Relaxed structures from a DFT study of these cases:
- tetrakis(dimethylamido)molybdenum adsorbed on amorphous Ta2O5 with 4.7 OH per nm²
- the reaction Mo(NMe2)4 → Mo(NMe2)3* + NMe2* (with one of the surface's OH2 pulled off it and onto the Mo in the product's settled form; Mo(NMe2)4 = tetrakis(dimethylamido)molybdenum) on amorphous Ta2O5 with 4.7 OH per nm²
- the reaction O-H* + Mo(NMe2)4 → O-Mo(NMe2)3* + HNMe2 (with further changes of bonds; Mo(NMe2)4 = tetrakis(dimethylamido)molybdenum) on amorphous Ta2O5 with 4.7 OH per nm²

They can include metastable forms and reference structures, such as a clean host or a free molecule. Learned potentials proposed many of the starting structures, and made any amorphous part.

A slab (C8H36MoN4O66Ta24), relaxed in r2SCAN+rVV10 with the first 49 atoms held:
139
Lattice="11.1278 0 0 -0.443 11.4116 0 0 0 35" pbc="T T F"
H 3.724 9.519 6
H 2.882 7.387 6.176
O 2.842 9.295 6.318
O 2.924 6.495 6.567
H 0.595 9.244 6.573
H 1.854 0.684 7.546
O 0.745 9.534 7.479
H 6.773 5.905 7.679
O 9.882 7.999 7.74
O 7.698 6.181 7.752
O 4.599 10.292 7.785
O 2.536 0.328 8.125
O 4.84 5.154 8.054
Ta 2.679 9.712 8.248
Ta 3.183 6.081 8.387
O 7.596 0.341 8.471
O 9.711 10.951 8.577
H 5.228 4.592 8.747
O 1.61 5.16 8.701
O 10.525 2.332 8.774
O 10.202 5.142 8.752
Ta 9.133 6.652 8.841
O 3.209 7.957 8.753
Ta 5.841 0.005 9.033
O 1.934 2.64 8.963
Ta 10.502 9.309 9.037
O 4.866 1.625 9.154
Ta 9.224 1.087 9.33
Ta 0.372 3.85 9.551
O 7.918 2.576 9.663
O 1.227 9.526 9.707
Ta 3.028 1.444 9.814
O 8.508 8.423 9.819
O 3.427 10.754 9.916
O -0.254 7.551 10.128
O 3.652 5.792 10.381
O 8.093 5.994 10.474
O 5.946 4.169 10.618
O 5.814 10.594 10.649
Ta 7.89 4.029 10.814
O 9.86 3.814 10.904
O 9.649 0.663 11.041
O 5.704 8.032 10.97
O 10.435 9.963 11.014
O 1.763 1.004 11.234
O 3.557 2.826 11.165
O 1.224 3.877 11.188
Ta 7.494 7.897 11.373
O 2.809 8.551 11.393
Ta 4.315 4.608 11.547
Ta 0.816 8.382 11.543
Ta 4.331 9.608 11.629
Ta -0.198 11.399 12.224
O 1.351 6.788 12.482
O 7.767 9.397 12.453
O -0.058 2.007 12.589
O 7.999 3.507 12.586
Ta 1.923 2.701 12.708
O 10.268 8.029 12.732
O 3.783 11.191 12.676
O 0.968 9.914 12.752
O 2.897 4.679 12.89
O 9.934 5.42 12.934
O 5.396 5.47 12.89
Ta 10.028 3.584 12.972
O 7.687 6.84 13.04
O 4.825 8.984 13.353
O 1.756 0.871 13.641
O 9.796 11.037 13.715
O 0.767 3.943 13.801
O 3.435 2.484 13.885
O 7.343 0.08 13.968
Ta 1.778 5.83 14.103
Ta 9.648 6.957 14.083
H 1.732 9.842 14.065
Ta 8.217 10.126 14.171
Ta 3.666 0.593 14.326
Ta 6.468 5.925 14.336
O 2.785 7.411 14.708
O 9.402 3.172 14.756
O 2.424 10.031 14.78
O 5.31 1.425 14.969
O 0.128 6.447 14.975
O 8.823 8.464 14.996
Ta 4.106 8.657 15.12
O 8.312 5.686 15.178
O 5.476 7.142 15.245
H 3.246 4.127 15.259
O 6.279 4.266 15.287
O 2.733 4.905 15.518
O 6.539 9.575 15.453
H 0.269 9.498 15.562
Ta 6.618 0.305 15.755
H 0.782 0.41 15.785
O 4.37 10.659 15.784
H 1.168 2.126 15.913
Ta 8.007 3.719 15.894
H 9.35 0.521 15.991
O 8.359 11.141 16.046
H 6.916 9.059 16.175
O 7.474 2.007 16.338
N 2.77 0.826 16.399
C 1.329 1.144 16.373
H 3.677 2.752 16.513
H -0.247 8.128 16.559
C -0.016 9.194 16.566
H 10.206 9.742 16.85
Mo 2.741 10.212 17.069
C 3.475 1.893 17.151
H 2.351 7.172 17.151
N 4.094 8.403 17.26
H 0.914 1.178 17.388
H 3.856 6.298 17.409
H 4.427 1.531 17.537
H 5.971 7.489 17.481
N 1.036 9.458 17.534
O 8.576 4.283 17.625
H 8.931 5.172 17.716
C 3.309 7.211 17.662
O 6.048 11.373 17.706
H 5.928 9.232 17.911
H 2.86 2.238 17.985
C 5.387 8.29 17.951
H 7.238 0.323 18.192
H 3.139 7.23 18.746
H 0.389 7.865 18.731
C 0.618 8.933 18.825
H 1.808 0.492 18.947
N 3.081 10.669 18.913
H 5.249 8.012 18.998
H -0.298 9.436 19.157
H 5.053 10.207 19.452
C 2.627 0.188 19.592
H 1.395 9.055 19.573
H 3.172 1.077 19.924
C 4.057 10.173 19.879
H 3.822 9.146 20.182
H 1.763 11.124 20.486
H 4.048 10.794 20.778

A slab (C8H36MoN4O66Ta24), relaxed in r2SCAN+rVV10 with the first 49 atoms held:
139
Lattice="11.1278 0 0 -0.443 11.4116 0 0 0 35" pbc="T T F"
H 3.724 9.519 6
H 2.882 7.387 6.176
O 2.842 9.295 6.318
O 2.924 6.495 6.567
H 0.595 9.244 6.573
H 1.854 0.684 7.546
O 0.745 9.534 7.479
H 6.773 5.905 7.679
O 9.882 7.999 7.74
O 7.698 6.181 7.752
O 4.599 10.292 7.785
O 2.536 0.328 8.125
O 4.84 5.154 8.054
Ta 2.679 9.712 8.248
Ta 3.183 6.081 8.387
O 7.596 0.341 8.471
O 9.711 10.951 8.577
H 5.228 4.592 8.747
O 1.61 5.16 8.701
O 10.525 2.332 8.774
O 10.202 5.142 8.752
Ta 9.133 6.652 8.841
O 3.209 7.957 8.753
Ta 5.841 0.005 9.033
O 1.934 2.64 8.963
Ta 10.502 9.309 9.037
O 4.866 1.625 9.154
Ta 9.224 1.087 9.33
Ta 0.372 3.85 9.551
O 7.918 2.576 9.663
O 1.227 9.526 9.707
Ta 3.028 1.444 9.814
O 8.508 8.423 9.819
O 3.427 10.754 9.916
O -0.254 7.551 10.128
O 3.652 5.792 10.381
O 8.093 5.994 10.474
O 5.946 4.169 10.618
O 5.814 10.594 10.649
Ta 7.89 4.029 10.814
O 9.86 3.814 10.904
O 9.649 0.663 11.041
O 5.704 8.032 10.97
O 10.435 9.963 11.014
O 1.763 1.004 11.234
O 3.557 2.826 11.165
O 1.224 3.877 11.188
Ta 7.494 7.897 11.373
O 2.809 8.551 11.393
Ta 0.812 8.431 11.545
Ta 4.327 4.614 11.553
Ta 4.37 9.528 11.591
Ta -0.208 11.401 12.216
O 1.255 6.762 12.421
O 7.707 9.402 12.477
O 3.777 11.19 12.525
O -0.048 2.021 12.561
O 7.995 3.475 12.582
Ta 1.944 2.711 12.706
O 1.013 9.994 12.707
O 10.255 8.091 12.757
O 5.367 5.552 12.868
Ta 10.007 3.565 12.971
O 2.935 4.598 12.993
O 9.927 5.41 12.978
O 7.705 6.825 13.004
O 4.848 9.003 13.351
O 3.571 2.277 13.683
O 9.721 11.087 13.707
O 1.623 0.872 13.774
O 0.775 3.918 13.823
Ta 1.666 5.796 14.001
Ta 3.466 0.373 14.087
Ta 9.626 6.991 14.078
Ta 8.203 10.16 14.166
Ta 6.487 5.952 14.318
O 2.948 7.211 14.341
O 6.737 11.363 14.254
O 9.388 3.17 14.772
O 0.108 6.535 14.936
O 8.654 8.478 14.964
O 2.901 10.052 14.995
Ta 4.022 8.521 15.062
O 6.263 4.254 15.18
O 8.307 5.687 15.187
O 5.62 7.223 15.273
O 4.791 0.781 15.497
H 3.153 4.733 15.832
Ta 7.986 3.746 15.863
O 2.331 5.242 15.872
Ta 6.507 0.314 16.062
H 1.263 8.63 16.081
O 5.413 9.716 16.153
O 8.01 10.739 16.174
O 7.316 2.03 16.304
H 10.675 8.615 16.491
H 5.98 9.162 16.701
H 0.318 4.332 16.757
H 4.939 3.595 16.903
C 0.564 8.546 16.903
H 8.35 10.217 16.906
O 3.468 7.964 16.963
H 1.192 2.915 17.333
H 6.156 5.896 17.402
H 0.696 9.431 17.549
O 8.475 4.265 17.622
N 0.727 7.314 17.644
H 3.706 8.602 17.645
C 0.611 3.791 17.656
H 3.412 3.355 17.764
C 4.378 3.858 17.81
H 8.98 5.064 17.808
Mo 2.383 6.17 17.9
O 6.437 0.073 17.995
N 4.206 5.29 17.971
H 9.774 7.246 17.956
H 10.842 3.42 18.162
C 5.459 5.941 18.25
H 5.3 6.994 18.488
C 10.716 7.154 18.526
H 6.874 0.711 18.564
N 1.384 4.645 18.555
H 4.937 3.438 18.661
H 10.748 6.191 19.036
H 5.97 5.464 19.1
H 1.988 8.913 19.137
H 10.684 7.937 19.302
N 2.796 7.045 19.658
C 1.314 4.142 19.915
C 2.604 8.458 19.91
H 1.835 3.177 20
H 3.562 9.006 19.964
H 0.272 3.969 20.214
H 3.822 5.43 20.517
H 1.762 4.843 20.61
C 3.552 6.46 20.743
H 4.48 7.023 20.929
H 2.11 8.622 20.879
H 2.984 6.478 21.687

A slab (C8H36MoN4O66Ta24), relaxed in r2SCAN+rVV10 with the first 49 atoms held:
139
Lattice="11.1278 0 0 -0.443 11.4116 0 0 0 35" pbc="T T F"
H 3.724 9.519 6
H 2.882 7.387 6.176
O 2.842 9.295 6.318
O 2.924 6.495 6.567
H 0.595 9.244 6.573
H 1.854 0.684 7.546
O 0.745 9.534 7.479
H 6.773 5.905 7.679
O 9.882 7.999 7.74
O 7.698 6.181 7.752
O 4.599 10.292 7.785
O 2.536 0.328 8.125
O 4.84 5.154 8.054
Ta 2.679 9.712 8.248
Ta 3.183 6.081 8.387
O 7.596 0.341 8.471
O 9.711 10.951 8.577
H 5.228 4.592 8.747
O 1.61 5.16 8.701
O 10.525 2.332 8.774
O 10.202 5.142 8.752
Ta 9.133 6.652 8.841
O 3.209 7.957 8.753
Ta 5.841 0.005 9.033
O 1.934 2.64 8.963
Ta 10.502 9.309 9.037
O 4.866 1.625 9.154
Ta 9.224 1.087 9.33
Ta 0.372 3.85 9.551
O 7.918 2.576 9.663
O 1.227 9.526 9.707
Ta 3.028 1.444 9.814
O 8.508 8.423 9.819
O 3.427 10.754 9.916
O -0.254 7.551 10.128
O 3.652 5.792 10.381
O 8.093 5.994 10.474
O 5.946 4.169 10.618
O 5.814 10.594 10.649
Ta 7.89 4.029 10.814
O 9.86 3.814 10.904
O 9.649 0.663 11.041
O 5.704 8.032 10.97
O 10.435 9.963 11.014
O 1.763 1.004 11.234
O 3.557 2.826 11.165
O 1.224 3.877 11.188
Ta 7.494 7.897 11.373
O 2.809 8.551 11.393
Ta 4.33 4.606 11.55
Ta 0.809 8.421 11.55
Ta 4.373 9.525 11.599
Ta -0.204 11.407 12.21
O 1.251 6.741 12.393
O 7.729 9.401 12.467
O 3.773 11.221 12.503
O -0.061 2.03 12.572
O 7.98 3.504 12.574
Ta 1.925 2.731 12.716
O 1.006 9.99 12.708
O 10.251 8.089 12.752
O 5.395 5.471 12.896
Ta 9.996 3.58 13.006
O 2.911 4.618 12.951
O 9.964 5.426 12.981
O 7.718 6.826 12.999
O 4.857 9.038 13.346
O 3.54 2.323 13.706
O 9.72 11.105 13.701
O 1.626 0.876 13.765
O 0.768 3.922 13.838
Ta 1.73 5.835 14.02
Ta 3.478 0.395 14.073
Ta 9.655 6.985 14.094
Ta 8.228 10.137 14.166
O 6.708 11.268 14.225
Ta 6.519 5.92 14.332
O 2.947 7.285 14.277
O 9.299 3.219 14.737
O 0.162 6.592 14.953
O 8.691 8.48 14.977
O 2.916 10.107 15.004
Ta 4.03 8.558 15.106
O 8.363 5.7 15.169
O 5.643 7.225 15.21
O 6.293 4.305 15.332
O 4.837 0.86 15.442
H 3.125 4.437 15.717
O 2.469 5.142 15.73
Ta 6.532 0.339 16.017
Ta 8.034 3.81 16.06
O 5.403 9.761 16.19
O 8.056 10.766 16.167
O 7.401 2.021 16.271
H 0.131 2.993 16.259
O 3.516 7.884 16.846
H 10.145 1.787 16.916
H 0.056 5.223 16.909
H 3.16 6.983 16.857
H 8.27 10.131 16.855
C 10.673 2.717 17.139
H 5.42 9.486 17.115
H 5.473 3.304 17.449
N 9.721 3.804 17.456
O 7.524 4.97 17.69
C 10.484 5.038 17.727
H 6.593 5.213 17.712
H 9.806 5.885 17.81
O 6.397 0.119 17.949
H 0.226 2.553 17.98
H 6.569 0.964 18.42
H 4.561 2.249 18.516
C 5.289 3.069 18.495
H -0.066 4.941 18.654
H 8.6 0.475 18.786
H 10.363 0.345 18.962
H 4.825 3.936 18.987
Mo 8.352 3.383 19.059
H 8.117 6.523 19.094
N 6.51 2.661 19.182
C 9.436 0.653 19.463
N 9.493 2.051 19.871
C 8.146 6.263 20.146
H 0.448 1.955 20.208
H 9.303 0.011 20.344
N 8.404 4.84 20.326
H 5.492 1.325 20.457
C 6.177 2.179 20.527
H 7.195 6.555 20.612
H 8.941 6.839 20.638
C 10.659 2.302 20.701
H 10.762 3.366 20.911
H 7.073 1.847 21.052
H 5.687 2.959 21.125
H 10.581 1.761 21.654
C 8.495 4.546 21.753
H 8.618 3.479 21.93
H 9.346 5.074 22.202
H 7.591 4.881 22.277

A slab (C8H36MoN4O66Ta24), relaxed in r2SCAN+rVV10 with the first 49 atoms held:
139
Lattice="11.1278 0 0 -0.443 11.4116 0 0 0 35" pbc="T T F"
H 3.724 9.519 6
H 2.882 7.387 6.176
O 2.842 9.295 6.318
O 2.924 6.495 6.567
H 0.595 9.244 6.573
H 1.854 0.684 7.546
O 0.745 9.534 7.479
H 6.773 5.905 7.679
O 9.882 7.999 7.74
O 7.698 6.181 7.752
O 4.599 10.292 7.785
O 2.536 0.328 8.125
O 4.84 5.154 8.054
Ta 2.679 9.712 8.248
Ta 3.183 6.081 8.387
O 7.596 0.341 8.471
O 9.711 10.951 8.577
H 5.228 4.592 8.747
O 1.61 5.16 8.701
O 10.525 2.332 8.774
O 10.202 5.142 8.752
Ta 9.133 6.652 8.841
O 3.209 7.957 8.753
Ta 5.841 0.005 9.033
O 1.934 2.64 8.963
Ta 10.502 9.309 9.037
O 4.866 1.625 9.154
Ta 9.224 1.087 9.33
Ta 0.372 3.85 9.551
O 7.918 2.576 9.663
O 1.227 9.526 9.707
Ta 3.028 1.444 9.814
O 8.508 8.423 9.819
O 3.427 10.754 9.916
O -0.254 7.551 10.128
O 3.652 5.792 10.381
O 8.093 5.994 10.474
O 5.946 4.169 10.618
O 5.814 10.594 10.649
Ta 7.89 4.029 10.814
O 9.86 3.814 10.904
O 9.649 0.663 11.041
O 5.704 8.032 10.97
O 10.435 9.963 11.014
O 1.763 1.004 11.234
O 3.557 2.826 11.165
O 1.224 3.877 11.188
Ta 7.494 7.897 11.373
O 2.809 8.551 11.393
Ta 0.812 8.437 11.54
Ta 4.319 4.619 11.559
Ta 4.375 9.513 11.595
Ta -0.222 11.398 12.228
O 1.259 6.778 12.448
O -0.027 2.022 12.549
O 7.678 9.406 12.471
O 8.027 3.536 12.598
O 3.764 11.138 12.553
Ta 1.977 2.683 12.695
O 10.203 8.086 12.701
O 0.993 9.98 12.726
O 5.371 5.589 12.847
Ta 10.057 3.573 12.956
O 2.946 4.574 13.003
O 10.045 5.415 13.049
O 7.736 6.807 12.987
O 4.84 8.927 13.343
O 3.588 2.207 13.674
O 9.646 11.12 13.681
O 1.597 0.843 13.791
O 0.818 3.88 13.847
Ta 1.625 5.788 14.015
Ta 3.422 0.311 14.105
Ta 9.644 7.035 14.083
Ta 8.147 10.167 14.163
Ta 6.517 5.943 14.281
O 6.611 11.271 14.271
O 3.057 7.008 14.384
O 9.425 3.103 14.736
O 0.155 6.787 14.909
O 8.616 8.494 14.942
O 2.904 9.951 14.975
O 6.3 4.219 15.08
Ta 4.03 8.438 15.059
O 8.34 5.647 15.16
O 5.704 7.212 15.287
O 4.711 0.723 15.554
Ta 8.006 3.719 15.784
O 1.916 5.275 16.021
Ta 6.448 0.305 16.086
H 2.443 4.474 16.136
O 7.284 2.01 16.197
H 0.331 9.164 16.2
O 5.369 9.645 16.207
O 7.945 10.741 16.183
H 4.531 5.396 16.473
H 6.085 9.059 16.484
H 9.709 7.74 16.895
O 3.413 7.786 16.91
H 8.373 10.304 16.923
H 4.862 3.788 17.148
C 0.687 8.983 17.226
H 1.714 9.33 17.281
C 4.714 4.851 17.394
O 8.457 4.155 17.581
N 0.558 7.59 17.601
H 3.671 8.375 17.628
H -0.02 3.457 17.664
H 10.088 6.212 17.699
C 10.276 7.283 17.715
H 5.668 5.218 17.816
H 1.73 3.33 17.902
H 0.076 9.613 17.895
O 6.359 0.178 18.011
Mo 2.067 6.283 18.002
H 8.272 3.543 18.301
N 3.61 5.028 18.296
C 0.795 3.618 18.381
H 5.613 10.83 18.51
H 9.845 7.7 18.644
N 0.847 5.009 18.807
H 0.627 2.954 19.239
H 3.965 3.177 19.251
C 3.799 4.237 19.494
H 4.663 6.855 19.476
H 10.022 4.973 19.625
N 2.624 7.331 19.621
C -0.078 5.252 19.895
H 0.76 8.219 19.978
H 4.33 8.518 20.014
H 4.685 4.569 20.057
C 3.991 7.468 20.074
H 2.934 4.322 20.151
H -0.071 6.3 20.18
C 1.766 8.205 20.391
H 2.147 9.238 20.394
H 0.209 4.652 20.771
H 4.099 7.179 21.131
H 1.711 7.886 21.443

A slab (C8H36MoN4O66Ta24), relaxed in r2SCAN+rVV10 with the first 49 atoms held:
139
Lattice="11.1278 0 0 -0.443 11.4116 0 0 0 35" pbc="T T F"
H 3.724 9.519 6
H 2.882 7.387 6.176
O 2.842 9.295 6.318
O 2.924 6.495 6.567
H 0.595 9.244 6.573
H 1.854 0.684 7.546
O 0.745 9.534 7.479
H 6.773 5.905 7.679
O 9.882 7.999 7.74
O 7.698 6.181 7.752
O 4.599 10.292 7.785
O 2.536 0.328 8.125
O 4.84 5.154 8.054
Ta 2.679 9.712 8.248
Ta 3.183 6.081 8.387
O 7.596 0.341 8.471
O 9.711 10.951 8.577
H 5.228 4.592 8.747
O 1.61 5.16 8.701
O 10.525 2.332 8.774
O 10.202 5.142 8.752
Ta 9.133 6.652 8.841
O 3.209 7.957 8.753
Ta 5.841 0.005 9.033
O 1.934 2.64 8.963
Ta 10.502 9.309 9.037
O 4.866 1.625 9.154
Ta 9.224 1.087 9.33
Ta 0.372 3.85 9.551
O 7.918 2.576 9.663
O 1.227 9.526 9.707
Ta 3.028 1.444 9.814
O 8.508 8.423 9.819
O 3.427 10.754 9.916
O -0.254 7.551 10.128
O 3.652 5.792 10.381
O 8.093 5.994 10.474
O 5.946 4.169 10.618
O 5.814 10.594 10.649
Ta 7.89 4.029 10.814
O 9.86 3.814 10.904
O 9.649 0.663 11.041
O 5.704 8.032 10.97
O 10.435 9.963 11.014
O 1.763 1.004 11.234
O 3.557 2.826 11.165
O 1.224 3.877 11.188
Ta 7.494 7.897 11.373
O 2.809 8.551 11.393
Ta 0.811 8.427 11.544
Ta 4.327 4.613 11.552
Ta 4.382 9.508 11.612
Ta -0.204 11.397 12.22
O 1.216 6.759 12.401
O 7.709 9.405 12.451
O 3.788 11.208 12.521
O -0.028 2.024 12.576
O 8.009 3.497 12.58
Ta 1.962 2.717 12.716
O 10.201 8.098 12.714
O 0.987 9.975 12.735
O 2.917 4.603 12.949
O 5.361 5.521 12.892
Ta 10.045 3.589 12.964
O 9.945 5.429 12.987
O 7.682 6.809 12.995
O 4.816 8.983 13.346
O 3.59 2.306 13.69
O 9.695 11.12 13.683
O 1.664 0.872 13.778
O 0.791 3.929 13.834
Ta 1.744 5.848 14.017
Ta 3.527 0.399 14.094
Ta 9.635 7.013 14.069
O 3.051 7.175 14.231
Ta 8.185 10.168 14.168
O 6.635 11.237 14.217
Ta 6.473 5.956 14.331
O 9.39 3.179 14.735
O 0.135 6.658 14.908
O 8.589 8.464 14.928
O 2.931 10.09 15.029
O 8.321 5.683 15.166
Ta 4.01 8.54 15.153
O 6.275 4.284 15.261
O 5.643 7.234 15.29
O 4.875 0.794 15.482
H 0.747 2.276 15.747
H 10.748 9.205 15.715
O 2.332 5.283 15.822
Ta 8.016 3.787 15.862
H 0.37 10.785 15.938
Ta 6.594 0.323 16.069
O 8.069 10.806 16.13
O 5.455 9.67 16.16
O 7.399 2.034 16.25
H 1.866 4.597 16.309
H 6.141 9.073 16.485
C 0.061 9.877 16.455
H 10.465 1.64 16.574
C 0.246 2.233 16.721
H 2.956 6.897 16.751
O 3.307 7.809 16.774
H 8.882 10.654 16.777
H 0.948 9.368 16.852
H -0.049 3.26 16.992
H 2.895 2.543 17.135
H 9.136 8.387 17.459
N 10.221 10.206 17.518
O 8.524 4.247 17.625
N 1.089 1.623 17.731
O 6.376 0.149 17.974
C 2.261 2.428 18.027
H 2.746 11.034 18.03
C 9.729 8.982 18.165
H 8.581 3.613 18.348
H 1.986 3.437 18.371
H 5.571 10.788 18.414
H 10.555 8.354 18.52
Mo 0.367 0.156 18.746
H 2.915 9.419 18.736
H 8.722 1.071 18.802
H 2.862 1.954 18.804
H 9.092 9.245 19.014
C 2.69 10.469 18.962
N 1.37 10.62 19.569
H 3.463 10.851 19.644
C 9.011 1.356 19.817
H 8.939 2.455 19.924
N 10.344 0.882 20.132
H 8.256 0.931 20.491
H 1.451 8.761 20.584
C 1.244 9.821 20.78
H 0.235 9.911 21.186
C 10.808 1.394 21.411
H 10.794 2.493 21.441
H 1.956 10.158 21.546
H 0.699 1.058 21.604
H 10.169 1.037 22.23

A slab (C8H36MoN4O66Ta24), relaxed in r2SCAN+rVV10 with the first 49 atoms held:
139
Lattice="11.1278 0 0 -0.443 11.4116 0 0 0 35" pbc="T T F"
H 3.724 9.519 6
H 2.882 7.387 6.176
O 2.842 9.295 6.318
O 2.924 6.495 6.567
H 0.595 9.244 6.573
H 1.854 0.684 7.546
O 0.745 9.534 7.479
H 6.773 5.905 7.679
O 9.882 7.999 7.74
O 7.698 6.181 7.752
O 4.599 10.292 7.785
O 2.536 0.328 8.125
O 4.84 5.154 8.054
Ta 2.679 9.712 8.248
Ta 3.183 6.081 8.387
O 7.596 0.341 8.471
O 9.711 10.951 8.577
H 5.228 4.592 8.747
O 1.61 5.16 8.701
O 10.525 2.332 8.774
O 10.202 5.142 8.752
Ta 9.133 6.652 8.841
O 3.209 7.957 8.753
Ta 5.841 0.005 9.033
O 1.934 2.64 8.963
Ta 10.502 9.309 9.037
O 4.866 1.625 9.154
Ta 9.224 1.087 9.33
Ta 0.372 3.85 9.551
O 7.918 2.576 9.663
O 1.227 9.526 9.707
Ta 3.028 1.444 9.814
O 8.508 8.423 9.819
O 3.427 10.754 9.916
O -0.254 7.551 10.128
O 3.652 5.792 10.381
O 8.093 5.994 10.474
O 5.946 4.169 10.618
O 5.814 10.594 10.649
Ta 7.89 4.029 10.814
O 9.86 3.814 10.904
O 9.649 0.663 11.041
O 5.704 8.032 10.97
O 10.435 9.963 11.014
O 1.763 1.004 11.234
O 3.557 2.826 11.165
O 1.224 3.877 11.188
Ta 7.494 7.897 11.373
O 2.809 8.551 11.393
Ta 4.329 4.606 11.548
Ta 0.816 8.425 11.54
Ta 4.375 9.523 11.607
Ta -0.195 11.404 12.21
O 1.222 6.729 12.366
O 7.718 9.418 12.448
O 3.776 11.228 12.509
O -0.054 2.026 12.57
O 7.976 3.49 12.572
Ta 1.923 2.736 12.718
O 10.239 8.089 12.74
O 1.003 9.981 12.716
O 2.91 4.619 12.947
O 5.376 5.49 12.904
Ta 9.986 3.555 13.021
O 9.909 5.411 13.031
O 7.7 6.834 13.011
O 4.826 9.02 13.342
O 3.549 2.335 13.714
O 9.727 11.105 13.696
O 1.643 0.878 13.759
O 0.765 3.932 13.828
Ta 1.737 5.857 13.998
Ta 3.5 0.418 14.079
Ta 9.657 7.003 14.089
Ta 8.206 10.174 14.139
O 2.962 7.289 14.207
O 6.733 11.346 14.22
Ta 6.487 5.957 14.337
O 9.34 3.146 14.744
O 0.162 6.608 14.948
O 8.646 8.496 14.937
O 2.907 10.132 15.044
Ta 3.983 8.579 15.133
O 8.327 5.757 15.235
O 6.341 4.321 15.309
O 5.614 7.235 15.262
O 4.865 0.85 15.446
H 3.13 4.471 15.727
O 2.471 5.173 15.715
Ta 6.58 0.418 16.037
Ta 8.084 3.887 16.036
O 5.439 9.731 16.096
O 8.026 10.777 16.153
O 7.415 2.084 16.26
H 6.117 9.137 16.44
H 10.716 4.14 16.455
H 3.057 6.889 16.737
H 10.202 8.673 16.741
O 3.365 7.812 16.785
H 8.39 10.312 16.91
O 9.926 4.215 17.009
H 7.884 8.067 17.141
H 6.121 5.718 17.588
H 0.362 7.781 17.553
C 10.513 8.235 17.695
O 6.378 0.156 17.944
H 5.51 4.121 18.045
N 7.638 4.291 18.037
H 1.123 3.731 18.21
H 2.465 4.877 18.188
C 6.296 4.862 18.241
N 9.534 7.25 18.162
C 8.199 7.828 18.167
H 5.468 10.799 18.281
H 10.598 9.052 18.425
H 7.481 7.133 18.594
H 7.036 2.371 18.722
Mo 9.913 5.449 18.681
H 8.77 2.681 18.829
C 1.605 4.532 18.774
H 8.182 8.752 18.767
C 7.785 3.139 18.942
N 0.672 5.621 19.024
H 2.138 7.137 19.213
H 6.19 5.196 19.281
H 1.987 4.113 19.717
C 1.321 6.678 19.785
H 7.671 3.455 19.981
H 0.599 7.45 20.045
N 9.399 5.176 20.538
H 7.846 6.574 20.638
H 1.752 6.277 20.714
H 10.907 3.733 20.801
C 8.32 5.812 21.254
C 10.094 4.203 21.358
H 7.549 5.088 21.561
H 9.416 3.406 21.694
H 8.691 6.293 22.17
H 10.523 4.674 22.254

A slab (H12O66Ta24), relaxed in r2SCAN+rVV10 with the first 49 atoms held:
102
Lattice="11.1278 0 0 -0.443 11.4116 0 0 0 35" pbc="T T F"
H 3.724 9.519 6
H 2.882 7.387 6.176
O 2.842 9.295 6.318
O 2.924 6.495 6.567
H 0.595 9.244 6.573
H 1.854 0.684 7.546
O 0.745 9.534 7.479
H 6.773 5.905 7.679
O 9.882 7.999 7.74
O 7.698 6.181 7.752
O 4.599 10.292 7.785
O 2.536 0.328 8.125
O 4.84 5.154 8.054
Ta 2.679 9.712 8.248
Ta 3.183 6.081 8.387
O 7.596 0.341 8.471
O 9.711 10.951 8.577
H 5.228 4.592 8.747
O 1.61 5.16 8.701
O 10.525 2.332 8.774
O 10.202 5.142 8.752
Ta 9.133 6.652 8.841
O 3.209 7.957 8.753
Ta 5.841 0.005 9.033
O 1.934 2.64 8.963
Ta 10.502 9.309 9.037
O 4.866 1.625 9.154
Ta 9.224 1.087 9.33
Ta 0.372 3.85 9.551
O 7.918 2.576 9.663
O 1.227 9.526 9.707
Ta 3.028 1.444 9.814
O 8.508 8.423 9.819
O 3.427 10.754 9.916
O -0.254 7.551 10.128
O 3.652 5.792 10.381
O 8.093 5.994 10.474
O 5.946 4.169 10.618
O 5.814 10.594 10.649
Ta 7.89 4.029 10.814
O 9.86 3.814 10.904
O 9.649 0.663 11.041
O 5.704 8.032 10.97
O 10.435 9.963 11.014
O 1.763 1.004 11.234
O 3.557 2.826 11.165
O 1.224 3.877 11.188
Ta 7.494 7.897 11.373
O 2.809 8.551 11.393
Ta 4.334 9.57 11.504
Ta 4.319 4.613 11.564
Ta 0.781 8.341 11.569
Ta -0.238 11.384 12.244
O 1.365 6.783 12.517
O 7.713 9.388 12.477
O -0.026 1.981 12.601
O 8.001 3.49 12.571
O 3.894 11.122 12.63
Ta 1.961 2.679 12.722
O 10.237 7.995 12.711
O 0.938 9.912 12.713
O 5.369 5.548 12.893
Ta 10.055 3.574 12.974
O 2.929 4.614 12.963
O 9.919 5.407 12.98
O 7.659 6.844 13.043
O 4.89 8.862 13.259
O 3.612 2.253 13.592
O 9.678 11.043 13.675
O 1.747 0.833 13.799
O 0.775 3.925 13.796
H 1.765 9.652 13.957
O 7.128 0.001 14.08
Ta 9.646 6.957 14.119
Ta 3.66 0.4 14.241
Ta 1.81 5.825 14.175
Ta 8.127 10.141 14.23
Ta 6.451 5.945 14.369
O 2.491 9.859 14.603
O 9.374 3.14 14.729
O 2.92 7.329 14.676
Ta 4.248 8.67 14.926
O 0.147 6.502 14.975
O 8.804 8.483 14.976
O 6.248 4.248 15.196
O 8.281 5.687 15.172
O 4.961 1.341 15.393
O 5.454 7.116 15.401
O 6.438 9.438 15.495
O 2.564 4.882 15.654
O 4.304 10.489 15.651
H 3.221 4.19 15.767
Ta 6.445 0.224 15.891
Ta 7.957 3.65 15.851
H 9.252 0.425 16.149
O 8.24 11.063 16.089
H 6.821 8.893 16.193
O 7.358 1.969 16.279
O 8.52 4.191 17.572
H 8.949 5.036 17.734
O 5.984 11.157 17.748
H 6.778 11.014 18.269
